Relaxed structures from a DFT study of an O vacancy holding one H in amorphous In-Zn oxide (In:Zn = 1:2)

They can include metastable forms and reference structures, such as a clean host or a free molecule. Learned potentials proposed many of the starting structures, and made any amorphous part.

A periodic cell (HIn24O83Zn48, charge +1), relaxed in HSE06:
156
Lattice="12.443 0 0 0 12.443 0 0 0 12.443" pbc="T T T"
O 1.516 6.496 0.046
O 8.889 6.032 0.142
Zn 10.888 6.37 0.116
O 8.929 9.619 0.24
O 3.743 10.724 0.207
Zn 7.709 1.813 0.47
In 4.289 0.358 0.609
In 3.873 6.089 0.568
In 11.059 9.438 0.674
O 2.133 0.198 1.11
Zn 0.578 1.376 1.065
O 3.658 8.164 1.126
O 11.1 1.989 1.246
O 4.396 2.385 1.228
O 8.416 0.041 1.295
O 0.715 9.698 1.348
O 6.413 10.308 1.474
O 5.821 5.904 1.647
O 11.584 7.426 1.647
In 1.422 7.795 1.631
Zn 6.067 7.92 1.606
O 0.916 3.888 1.814
In 10.456 12.429 1.768
In 7.92 5.202 1.853
Zn 2.786 3.147 1.98
O 7.409 3.085 1.993
In 4.159 10.029 2.223
In 8.299 9.731 2.282
O 7.905 7.708 2.375
O 3.399 5.054 2.456
Zn 11.476 3.449 2.59
O 10.319 10.29 2.55
O 4.548 12.07 2.632
O 12.358 0.008 2.707
Zn 5.582 2.563 2.722
Zn 6.627 11.932 2.662
O 9.864 4.701 2.775
Zn 2.65 0.038 3.102
Zn 10.777 6.426 3.079
Zn 0.55 10.665 3.076
Zn 1.641 5.209 3.312
O 2.27 1.88 3.547
O 2.096 7.349 3.535
Zn 8.097 2.036 3.553
In 5.145 5.446 3.612
O 5.083 8.767 3.609
O 6.404 1.085 3.745
O 2.485 10.608 3.742
O 9.528 0.674 3.84
O 7.361 5.421 3.984
O 12.274 5.594 4.035
O 7.617 10.727 4.01
H 10.188 1.236 4.273
In 0.134 1.495 4.263
Zn 8.064 7.256 4.261
Zn 10.549 9.457 4.344
O 5.011 3.512 4.467
O 0.007 9.389 4.461
Zn 9.109 4.471 4.605
O 10.054 7.536 4.573
In 0.499 7.442 4.902
In 3.592 8.155 4.948
Zn 5.065 0.502 4.969
Zn 6.186 9.693 5.064
O 2.049 4.81 5.225
Zn 8.743 11.781 5.16
In 2.98 2.882 5.304
O 8.17 2.917 5.271
O 4.729 6.375 5.463
Zn 1.437 10.348 5.621
O 0.366 12.08 5.567
O 7.35 8.234 5.729
Zn 6.474 3.805 5.83
In 12.392 4.388 5.926
O 9.99 10.421 5.938
O 5.607 11.381 5.941
O 0.945 2.397 6.057
O 10.229 4.82 6.125
O 3.66 1.06 6.168
O 1.89 8.429 6.202
Zn 10.45 6.76 6.391
Zn 3.362 5.478 6.585
O 4.636 8.966 6.576
O 12.4 6.442 6.666
Zn 6.323 6.934 6.744
Zn 8.673 9.181 6.819
Zn 11.248 11.56 6.793
O 8.538 0.102 6.963
Zn 8.134 1.959 6.978
In 1.381 0.601 7.187
O 7.241 5.2 7.196
O 3.342 3.682 7.274
In 4.206 10.838 7.443
Zn 6.768 11.933 7.434
O 6.284 2.616 7.466
O 2.133 11.061 7.522
Zn 9.166 4.464 7.732
Zn 1.318 7.302 7.812
O 9.599 7.749 7.763
O 12.188 3.79 8.043
O 11.858 0.381 8.083
In 4.364 2.005 8.14
O 7.604 10.252 8.053
O 3.061 6.509 8.203
Zn 4.272 8.002 8.322
O 9.227 2.635 8.415
Zn 1.699 3.493 8.424
O 5.203 0.028 8.514
Zn 11.174 2.165 8.463
O 2.293 1.648 8.744
O 6.171 7.54 8.721
Zn 6.334 4.169 8.759
Zn 9.016 11.349 8.776
Zn 8.194 6.687 8.94
O 10.766 10.485 9.115
O 0.024 7.339 9.293
O 3.931 9.684 9.277
O 9.799 5.401 9.383
Zn 2.072 10.394 9.438
In 11.874 5.27 9.522
Zn 6.922 9.239 9.543
In 10.555 8.453 9.554
O 4.673 3.629 9.684
O 1.455 4.738 9.945
Zn 3.359 5.298 9.93
O 7.171 5.28 10.103
Zn 8.956 1.67 10.155
O 8.544 8.208 10.179
In 11.497 12.041 10.346
O 10.977 1.592 10.364
O 8.634 12.235 10.425
Zn 5.388 12.275 10.431
O 1.17 11.84 10.481
Zn 1.955 1.23 10.623
Zn 5.97 6.628 10.638
O 6.088 10.463 10.809
Zn 8.78 4.729 11.043
O 4.083 6.861 10.958
O 3.871 1.018 11.066
Zn 0.856 7.706 11.06
O 1.952 9.27 11.069
In 4.306 9.068 11.428
Zn 4.342 2.882 11.49
O 11.304 8.092 11.512
O 11.52 4.737 11.633
O 8.8 2.888 11.672
O 0.922 2.295 11.826
Zn 10.924 2.766 11.914
O 3.29 4.374 12.032
In 1.17 4.358 12.118
Zn 8.213 7.872 12.067
O 6.223 7.97 12.068
In 7.594 11.259 12.093
O 6.286 0.573 12.163
In 1.58 10.962 12.371
O 11.474 11.446 12.412

A periodic cell (HIn24O83Zn48, charge +1), relaxed in r2SCAN:
156
Lattice="12.443 0 0 0 12.443 0 0 0 12.443" pbc="T T T"
O 3.311 4.109 0.002
O 11.335 11.493 0.017
O 8.923 6.004 0.088
Zn 10.901 6.367 0.099
O 1.572 6.465 0.077
O 8.952 9.527 0.197
O 3.815 10.744 0.157
Zn 7.08 2.129 0.39
In 4.41 0.353 0.611
In 3.894 6.113 0.56
In 11.089 9.443 0.658
O 5.069 2.346 1.148
O 3.608 8.192 1.065
O 2.305 0.222 1.178
H 9.623 2.512 1.196
O 10.534 2.169 1.27
O 0.74 9.796 1.357
Zn 6.273 7.923 1.459
O 6.369 9.942 1.476
O 8.319 12.061 1.475
Zn 1.049 1.682 1.563
O 5.867 5.962 1.63
O 11.634 7.446 1.606
In 1.447 7.862 1.634
Zn 3.418 3.266 1.844
In 10.399 12.399 1.821
O 0.791 3.737 1.887
In 7.964 5.245 1.868
O 7.643 3.055 2.11
In 4.304 9.966 2.177
In 8.353 9.761 2.266
O 8.092 7.649 2.356
O 3.448 5.139 2.493
O 12.393 0.263 2.644
O 10.403 10.271 2.558
O 4.752 12.008 2.604
Zn 11.469 3.623 2.802
O 9.853 4.801 2.817
Zn 6.746 11.946 2.755
Zn 5.85 2.603 2.955
Zn 10.758 6.524 3.042
Zn 0.602 10.846 3.045
Zn 2.874 0.1 3.193
O 2.755 2.025 3.224
Zn 1.647 5.132 3.256
O 2.086 7.332 3.539
In 5.197 5.564 3.649
Zn 8.383 1.925 3.671
O 5.026 8.727 3.696
O 2.464 10.783 3.846
O 9.785 0.597 3.908
O 6.578 1.071 3.921
O 12.258 5.545 3.938
O 7.363 5.467 4.021
O 7.642 10.662 4.059
Zn 8.109 7.305 4.263
O 0.057 9.423 4.33
Zn 10.597 9.51 4.367
In 11.838 1.297 4.451
O 5.061 3.584 4.49
Zn 9.073 4.503 4.629
O 10.125 7.566 4.598
In 0.438 7.444 4.84
Zn 5.14 0.539 5.023
In 3.519 8.164 4.991
Zn 6.166 9.67 5.069
Zn 8.855 11.78 5.128
In 2.905 2.823 5.175
O 2.017 4.759 5.173
O 8.198 2.927 5.329
O 4.699 6.385 5.527
Zn 1.347 10.378 5.606
O 0.094 12.003 5.648
O 7.318 8.194 5.74
O 0.834 2.276 5.839
Zn 6.494 3.816 5.842
In 12.373 4.335 5.878
O 5.576 11.36 5.933
O 9.969 10.343 5.986
O 3.629 1.037 6.103
O 10.226 4.799 6.141
O 1.793 8.464 6.207
Zn 10.461 6.729 6.391
Zn 3.324 5.413 6.527
O 12.409 6.399 6.611
O 4.578 8.992 6.598
Zn 6.3 6.89 6.755
Zn 8.643 9.138 6.806
O 8.533 0.061 6.977
Zn 8.125 1.92 6.999
Zn 11.178 11.39 7.053
In 1.241 0.612 7.174
O 3.242 3.616 7.218
O 7.261 5.179 7.188
In 4.118 10.869 7.41
Zn 6.747 11.883 7.396
O 6.254 2.594 7.472
O 2.034 11.085 7.53
Zn 9.165 4.43 7.741
O 9.59 7.699 7.747
Zn 1.28 7.323 7.762
O 12.226 3.747 8.036
O 7.581 10.217 8.05
In 4.311 1.972 8.072
O 3.029 6.505 8.126
O 11.783 0.409 8.184
Zn 4.23 8.024 8.288
O 5.169 0.017 8.491
Zn 11.104 2.192 8.501
O 9.171 2.615 8.468
Zn 1.696 3.446 8.453
Zn 6.362 4.115 8.745
O 6.107 7.51 8.699
Zn 8.984 11.34 8.726
O 2.247 1.592 8.768
Zn 8.222 6.641 8.905
O 10.805 10.458 8.997
O 0.071 7.278 9.291
O 3.879 9.697 9.277
O 9.836 5.347 9.406
In 10.585 8.42 9.515
Zn 6.904 9.171 9.521
Zn 2.002 10.405 9.453
O 4.604 3.71 9.625
In 11.916 5.217 9.555
Zn 3.336 5.338 9.722
O 1.521 4.631 10.04
O 7.195 5.266 10.029
O 8.562 8.184 10.118
Zn 8.923 1.693 10.289
O 10.941 1.685 10.426
In 11.357 12.056 10.395
Zn 5.351 12.22 10.393
O 8.918 12.171 10.45
Zn 5.919 6.538 10.542
O 1.088 11.847 10.527
Zn 1.888 1.223 10.683
O 6.136 10.443 10.765
O 4.032 6.709 10.944
Zn 8.779 4.673 11.026
O 3.845 1.041 11.081
Zn 0.889 7.684 11.07
O 1.95 9.27 11.088
Zn 4.318 2.907 11.344
In 4.311 9.059 11.393
O 11.345 8.082 11.482
O 8.354 2.904 11.63
O 11.577 4.713 11.675
O 6.217 7.895 11.907
O 6.355 0.458 12.033
O 0.873 2.225 12.028
Zn 11.347 2.675 11.971
Zn 8.243 7.814 11.984
In 7.692 11.21 12.027
In 1.211 4.355 12.229
In 1.661 11.03 12.395

A periodic cell (HIn24O83Zn48, charge +1), relaxed in HSE06:
156
Lattice="12.443 0 0 0 12.443 0 0 0 12.443" pbc="T T T"
O 3.309 4.127 0.001
O 11.297 11.48 0.019
O 8.917 6 0.103
Zn 10.9 6.367 0.095
O 1.566 6.475 0.086
O 3.824 10.742 0.148
O 8.945 9.531 0.194
Zn 7.079 2.132 0.389
In 4.407 0.359 0.611
In 3.89 6.121 0.568
In 11.079 9.442 0.655
O 3.609 8.197 1.063
O 2.304 0.216 1.161
O 5.058 2.346 1.153
H 9.632 2.497 1.19
O 10.533 2.143 1.254
O 0.739 9.789 1.338
Zn 6.276 7.919 1.455
O 6.367 9.937 1.485
O 8.323 12.045 1.469
Zn 1.037 1.675 1.556
O 5.866 5.962 1.64
O 11.631 7.454 1.599
In 1.443 7.865 1.633
Zn 3.416 3.279 1.846
In 10.394 12.388 1.828
O 0.796 3.75 1.875
In 7.966 5.246 1.882
O 7.644 3.066 2.105
In 4.318 9.967 2.159
In 8.35 9.767 2.254
O 8.084 7.665 2.355
O 3.454 5.152 2.491
O 12.383 0.256 2.641
O 10.394 10.259 2.552
O 4.741 12.001 2.584
Zn 6.739 11.932 2.746
Zn 11.482 3.626 2.833
O 9.854 4.81 2.819
Zn 5.859 2.598 2.951
Zn 10.763 6.532 3.044
Zn 0.591 10.834 3.034
Zn 2.868 0.104 3.174
O 2.752 2.032 3.227
Zn 1.647 5.123 3.254
O 2.087 7.348 3.53
In 5.199 5.552 3.647
Zn 8.388 1.918 3.669
O 4.993 8.765 3.705
O 9.787 0.586 3.904
O 6.583 1.062 3.905
O 12.266 5.568 3.942
O 2.435 10.806 3.85
O 7.363 5.476 4.016
O 7.642 10.655 4.048
Zn 8.104 7.313 4.26
O 0.05 9.411 4.333
In 11.84 1.314 4.439
Zn 10.595 9.5 4.369
O 5.071 3.591 4.479
Zn 9.079 4.503 4.632
O 10.111 7.563 4.599
In 0.458 7.447 4.836
Zn 5.175 0.545 5.047
In 3.519 8.168 4.994
Zn 6.162 9.676 5.064
Zn 8.851 11.774 5.125
In 2.885 2.81 5.18
O 2.01 4.739 5.169
O 8.203 2.925 5.324
O 4.69 6.39 5.508
Zn 1.351 10.391 5.588
O 7.312 8.2 5.741
O 0.089 12.018 5.654
Zn 6.5 3.807 5.842
O 0.843 2.27 5.87
In 12.372 4.33 5.873
O 9.965 10.343 5.987
O 5.573 11.356 5.952
O 3.66 1.063 6.096
O 10.238 4.799 6.142
O 1.796 8.468 6.198
Zn 10.475 6.729 6.385
Zn 3.324 5.407 6.518
O 12.421 6.397 6.591
O 4.555 9.002 6.602
Zn 6.305 6.888 6.75
Zn 8.647 9.128 6.813
O 8.516 0.057 6.978
Zn 8.127 1.917 6.998
Zn 11.183 11.39 7.042
In 1.223 0.611 7.189
O 3.241 3.615 7.213
O 7.267 5.179 7.193
In 4.117 10.871 7.418
Zn 6.744 11.859 7.418
O 6.25 2.59 7.471
O 2.047 11.104 7.533
Zn 9.185 4.419 7.742
Zn 1.274 7.311 7.755
O 9.608 7.695 7.752
O 12.223 3.754 8.042
In 4.307 1.974 8.056
O 3.027 6.507 8.118
O 7.599 10.21 8.065
O 11.783 0.397 8.195
Zn 4.226 8.031 8.286
O 5.158 0.019 8.496
Zn 11.113 2.185 8.513
O 9.183 2.604 8.46
Zn 1.695 3.442 8.451
Zn 6.354 4.116 8.744
O 6.099 7.513 8.695
Zn 8.996 11.341 8.73
O 2.248 1.589 8.764
Zn 8.233 6.628 8.91
O 10.808 10.453 9.018
O 0.059 7.268 9.291
O 3.885 9.704 9.287
O 9.843 5.335 9.409
In 10.583 8.419 9.517
Zn 6.914 9.164 9.527
Zn 2.013 10.422 9.463
O 4.596 3.708 9.617
In 11.917 5.213 9.56
Zn 3.327 5.349 9.726
O 1.517 4.633 10.04
O 7.188 5.268 10.028
O 8.571 8.168 10.118
Zn 8.935 1.694 10.289
O 10.948 1.665 10.436
In 11.351 12.045 10.414
Zn 5.348 12.214 10.4
Zn 5.92 6.552 10.535
O 8.911 12.172 10.451
O 1.08 11.84 10.556
Zn 1.89 1.211 10.686
O 6.153 10.446 10.771
Zn 8.76 4.679 11.034
O 4.036 6.706 10.958
O 3.845 1.043 11.093
Zn 0.882 7.695 11.07
O 1.961 9.27 11.086
Zn 4.298 2.916 11.336
In 4.318 9.058 11.395
O 11.339 8.092 11.478
O 8.337 2.902 11.615
O 11.591 4.716 11.67
O 6.212 7.905 11.904
O 6.348 0.452 12.049
O 0.885 2.241 12.028
Zn 11.364 2.671 11.973
Zn 8.244 7.817 11.984
In 7.701 11.221 12.022
In 1.216 4.365 12.231
In 1.686 11.012 12.398

A periodic cell (HIn24O83Zn48, charge +1), relaxed in r2SCAN:
156
Lattice="12.443 0 0 0 12.443 0 0 0 12.443" pbc="T T T"
O 11.461 11.488 0.015
O 8.877 6.052 0.085
Zn 10.858 6.45 0.114
O 1.612 6.61 0.177
O 3.781 10.812 0.241
O 8.93 9.655 0.252
Zn 7.677 1.872 0.508
In 3.889 6.055 0.502
In 4.373 0.405 0.632
In 11.087 9.455 0.765
O 3.905 8.154 1.033
O 2.15 0.388 1.074
O 4.839 2.386 1.14
O 8.456 0.143 1.341
Zn 0.745 1.774 1.256
O 11.166 2.097 1.391
O 0.717 9.772 1.391
O 6.478 10.55 1.479
O 5.864 5.788 1.566
Zn 6.052 7.784 1.613
O 11.412 7.484 1.651
In 10.512 0.032 1.788
Zn 3.215 3.296 1.771
O 0.785 3.951 1.771
In 7.921 5.174 1.798
In 1.834 8.06 1.761
O 7.583 3.045 2.114
In 4.441 10.087 2.193
Zn 11.372 3.875 2.261
O 7.934 7.687 2.319
In 8.292 9.722 2.305
O 3.443 5.134 2.453
O 10.288 10.347 2.597
Zn 6.844 12.066 2.694
Zn 5.764 2.561 2.837
O 9.79 4.79 2.799
O 4.455 12.158 2.787
O 12.412 12.424 2.777
Zn 2.5 0.295 3.039
Zn 10.702 6.532 3.105
O 2.527 2.205 3.22
Zn 1.591 5.097 3.236
Zn 0.95 10.654 3.212
O 2.707 9.598 3.273
O 5.334 8.628 3.513
In 5.175 5.47 3.61
O 2.03 7.061 3.569
Zn 8.343 1.953 3.655
O 6.534 1.076 3.868
O 9.862 0.725 4.009
O 7.344 5.473 3.973
O 12.133 5.452 4.008
O 7.669 10.74 4.058
Zn 8.032 7.312 4.231
H 1.99 11.808 4.249
O 0.057 9.367 4.437
Zn 10.595 9.533 4.362
O 5.022 3.518 4.477
In 11.898 0.842 4.551
Zn 8.996 4.539 4.639
O 10.04 7.598 4.619
Zn 4.873 0.359 4.725
In 3.542 8.228 4.758
In 0.44 7.353 4.862
Zn 6.197 9.677 5.054
Zn 8.867 11.824 5.146
In 2.889 2.833 5.153
O 1.92 4.713 5.204
O 8.171 2.929 5.327
O 4.66 6.4 5.437
O 0.493 2.225 5.687
Zn 6.423 3.732 5.84
O 7.319 8.202 5.752
In 12.311 4.361 5.923
O 5.52 11.381 5.861
O 0.077 11.796 5.893
Zn 1.115 10.14 6.008
O 9.951 10.37 5.994
O 3.498 1.021 6.088
O 10.162 4.822 6.145
O 1.837 8.358 6.217
Zn 10.402 6.769 6.405
Zn 3.295 5.439 6.462
O 4.559 8.98 6.468
O 12.348 6.418 6.679
Zn 6.266 6.874 6.694
Zn 8.616 9.179 6.815
O 8.53 0.093 6.994
Zn 8.135 1.952 7.009
In 1.266 0.591 7.201
O 3.235 3.625 7.185
O 7.174 5.157 7.161
Zn 11.058 11.384 7.218
Zn 6.709 11.958 7.292
In 4.143 10.826 7.398
O 6.251 2.58 7.503
O 2.058 11.049 7.611
Zn 9.077 4.483 7.741
Zn 1.302 7.287 7.812
O 9.568 7.761 7.78
In 4.295 1.962 8.037
O 12.245 3.774 8.035
O 7.509 10.27 8.024
O 3.07 6.484 8.1
O 11.798 0.452 8.212
Zn 4.266 8 8.206
O 5.151 0.009 8.46
Zn 11.133 2.236 8.529
O 9.179 2.666 8.471
Zn 1.728 3.516 8.496
O 2.229 1.639 8.732
Zn 6.301 4.157 8.75
O 6.153 7.535 8.689
Zn 8.859 11.369 8.811
Zn 8.181 6.726 8.932
O 10.725 10.515 9.052
O 3.923 9.641 9.248
O 0.077 7.377 9.33
O 9.81 5.42 9.359
In 11.889 5.312 9.504
Zn 6.868 9.237 9.528
Zn 2.078 10.413 9.524
O 4.59 3.687 9.643
In 10.557 8.466 9.562
Zn 3.402 5.356 9.725
O 1.504 4.803 9.968
O 7.185 5.275 10.056
Zn 8.954 1.729 10.238
O 8.527 8.253 10.175
O 10.96 1.692 10.425
In 11.403 12.1 10.407
Zn 5.36 12.295 10.39
O 1.127 11.877 10.514
O 8.855 12.237 10.489
Zn 5.999 6.63 10.629
Zn 1.907 1.276 10.674
O 6.099 10.499 10.793
O 4.099 6.74 10.92
Zn 8.808 4.742 11.015
O 3.851 1.04 11.058
Zn 0.871 7.768 11.167
O 2.018 9.317 11.165
Zn 4.397 2.894 11.423
In 4.33 9.111 11.424
O 11.335 8.172 11.51
O 11.52 4.827 11.636
O 8.81 2.945 11.743
O 0.844 2.4 11.814
O 6.367 0.601 12.032
Zn 11.033 2.789 11.979
O 6.242 7.986 12.049
In 1.166 4.481 12.123
Zn 8.228 7.908 12.076
In 7.645 11.305 12.091
O 3.245 4.152 12.33
In 1.559 11.086 12.438

A periodic cell (HIn24O83Zn48, charge +1), relaxed in HSE06:
156
Lattice="12.443 0 0 0 12.443 0 0 0 12.443" pbc="T T T"
In 1.585 11.065 0.002
O 11.434 11.473 0.017
O 8.852 6.041 0.096
Zn 10.834 6.453 0.099
O 1.616 6.623 0.198
O 8.917 9.664 0.253
O 3.792 10.81 0.252
Zn 7.698 1.871 0.507
In 3.886 6.053 0.505
In 4.368 0.408 0.64
In 11.075 9.449 0.761
O 3.932 8.152 1.035
O 2.141 0.369 1.073
Zn 0.741 1.763 1.239
O 4.819 2.379 1.153
O 8.467 0.141 1.346
O 11.167 2.077 1.373
O 0.718 9.746 1.367
O 6.479 10.551 1.485
O 5.86 5.791 1.579
O 11.335 7.494 1.635
Zn 6.042 7.787 1.596
In 10.515 0.017 1.787
Zn 3.212 3.305 1.78
O 0.77 3.964 1.765
In 7.916 5.176 1.814
In 1.88 8.076 1.765
O 7.588 3.054 2.107
Zn 11.354 3.852 2.233
In 4.446 10.105 2.204
O 7.904 7.716 2.32
In 8.292 9.731 2.298
O 3.443 5.144 2.45
O 10.283 10.34 2.592
Zn 6.863 12.067 2.694
Zn 5.774 2.56 2.829
O 9.794 4.785 2.801
O 4.453 12.164 2.788
O 12.396 12.415 2.784
Zn 2.504 0.303 3.043
Zn 10.701 6.534 3.112
O 2.507 2.213 3.225
Zn 1.583 5.109 3.23
Zn 0.921 10.636 3.192
O 2.706 9.603 3.254
O 5.315 8.662 3.528
In 5.169 5.47 3.609
O 2.049 7.077 3.567
Zn 8.345 1.952 3.659
O 6.538 1.078 3.862
O 9.874 0.729 4.021
O 7.342 5.483 3.967
O 12.144 5.495 4.021
O 7.68 10.742 4.053
Zn 8.018 7.327 4.226
H 1.98 11.796 4.253
O 0.056 9.354 4.44
Zn 10.594 9.521 4.364
O 5.023 3.53 4.466
In 11.902 0.83 4.554
Zn 8.996 4.549 4.645
O 10.017 7.597 4.618
Zn 4.888 0.356 4.732
In 3.55 8.242 4.756
In 0.471 7.358 4.864
In 2.887 2.84 5.146
Zn 6.2 9.687 5.055
O 1.914 4.704 5.2
Zn 8.876 11.821 5.152
O 8.176 2.936 5.324
O 4.658 6.405 5.424
O 0.458 2.227 5.686
Zn 6.428 3.728 5.836
O 7.316 8.211 5.757
In 12.314 4.373 5.921
O 5.514 11.38 5.877
O 0.088 11.8 5.897
Zn 1.142 10.152 5.987
O 9.958 10.371 5.999
O 3.498 1.043 6.073
O 10.177 4.826 6.141
O 1.845 8.366 6.212
Zn 10.415 6.775 6.397
Zn 3.295 5.442 6.456
O 4.54 8.99 6.472
O 12.36 6.427 6.666
Zn 6.277 6.872 6.691
Zn 8.623 9.173 6.825
O 8.513 0.09 6.999
Zn 8.132 1.951 7.005
In 1.266 0.59 7.2
O 3.23 3.624 7.174
O 7.186 5.157 7.165
Zn 11.078 11.371 7.223
Zn 6.703 11.941 7.309
In 4.146 10.824 7.408
O 6.241 2.578 7.494
O 2.075 11.063 7.61
Zn 9.103 4.473 7.741
Zn 1.298 7.284 7.811
O 9.585 7.758 7.787
In 4.289 1.966 8.015
O 12.243 3.785 8.036
O 7.521 10.265 8.039
O 3.067 6.486 8.097
O 11.819 0.44 8.213
Zn 4.263 8.007 8.206
O 5.136 0.016 8.464
Zn 11.147 2.222 8.522
O 9.194 2.653 8.457
Zn 1.725 3.514 8.492
O 2.23 1.636 8.721
Zn 6.293 4.155 8.744
O 6.147 7.533 8.687
Zn 8.866 11.372 8.818
Zn 8.19 6.714 8.94
O 10.728 10.514 9.067
O 0.071 7.367 9.334
O 3.931 9.648 9.255
O 9.819 5.409 9.364
In 11.892 5.31 9.511
Zn 6.876 9.23 9.535
Zn 2.095 10.426 9.532
O 4.58 3.679 9.632
In 10.557 8.464 9.563
Zn 3.39 5.361 9.73
O 1.498 4.797 9.973
O 7.18 5.268 10.052
Zn 8.967 1.719 10.227
O 8.537 8.239 10.177
O 10.969 1.658 10.417
In 11.411 12.08 10.42
Zn 5.354 12.296 10.397
O 1.123 11.863 10.54
O 8.824 12.235 10.493
Zn 5.993 6.63 10.614
Zn 1.903 1.265 10.67
O 6.1 10.5 10.799
O 4.099 6.724 10.934
Zn 8.791 4.737 11.021
O 3.844 1.034 11.077
Zn 0.87 7.78 11.18
O 2.042 9.316 11.17
Zn 4.372 2.896 11.415
In 4.345 9.118 11.432
O 11.332 8.183 11.5
O 11.531 4.83 11.635
O 8.821 2.933 11.727
O 0.849 2.41 11.809
Zn 11.056 2.774 11.956
O 6.235 7.991 12.026
O 6.357 0.595 12.056
In 1.167 4.489 12.13
Zn 8.22 7.914 12.079
In 7.634 11.31 12.096
O 3.238 4.161 12.333
